Relaxed point defects in DyMgPd (P-62m)

Each is one defect in a periodic cell, named by the atoms that it adds and removes. Nearby atoms may have rearranged, and its site needn't be the most stable one. Unless it was free, the lattice is the bulk crystal's, which may come from another functional.

One interstitial H atom (Dy6HMg6Pd6), relaxed in r2SCAN with the lattice free:
19
Lattice="-3.7126 -6.4304 0 7.4252 0 0 0 -0.0001 8.1257" pbc="T T T"
Mg 2.813 -4.867 0.024
Pd 3.715 -2.148 0.036
Mg -0.904 -1.571 0.024
Mg 1.812 -0.007 0.024
Dy 0.634 -6.388 2.044
Dy -2.128 -3.79 2.044
Dy 1.502 -2.697 2.044
Pd 0.003 -0.005 2.044
Mg 2.813 -4.867 4.063
Pd 0.003 -4.292 4.144
Pd 3.715 -2.148 4.051
Mg -0.904 -1.571 4.063
Mg 1.812 -0.007 4.063
H 0.003 -4.292 6.106
Dy 5.191 -3.773 6.106
Dy 1.571 -2.615 6.106
Dy 4.384 -0.058 6.106
Pd 0.003 -0.005 6.106
Pd 0.003 -4.292 8.069
